Relaxed crystal structures

Hf3PdN (Cmcm), relaxed in r2SCAN:
{"group": "Cmcm", "cell": {"a": 3.286, "b": 11.3, "c": 8.815}, "sites": [["Hf", "4c", 0, 0.0532, 0.25], ["Hf", "8f", 0, 0.3712, 0.055], ["Pd", "4c", 0, 0.7503, 0.25], ["N", "4a", 0, 0, 0]]}

Hf3AuN (Cmcm), relaxed in r2SCAN:
{"group": "Cmcm", "cell": {"a": 3.323, "b": 11.354, "c": 8.892}, "sites": [["Hf", "4c", 0, 0.0458, 0.25], ["Hf", "8f", 0, 0.3729, 0.0472], ["Au", "4c", 0, 0.7505, 0.25], ["N", "4a", 0, 0, 0]]}
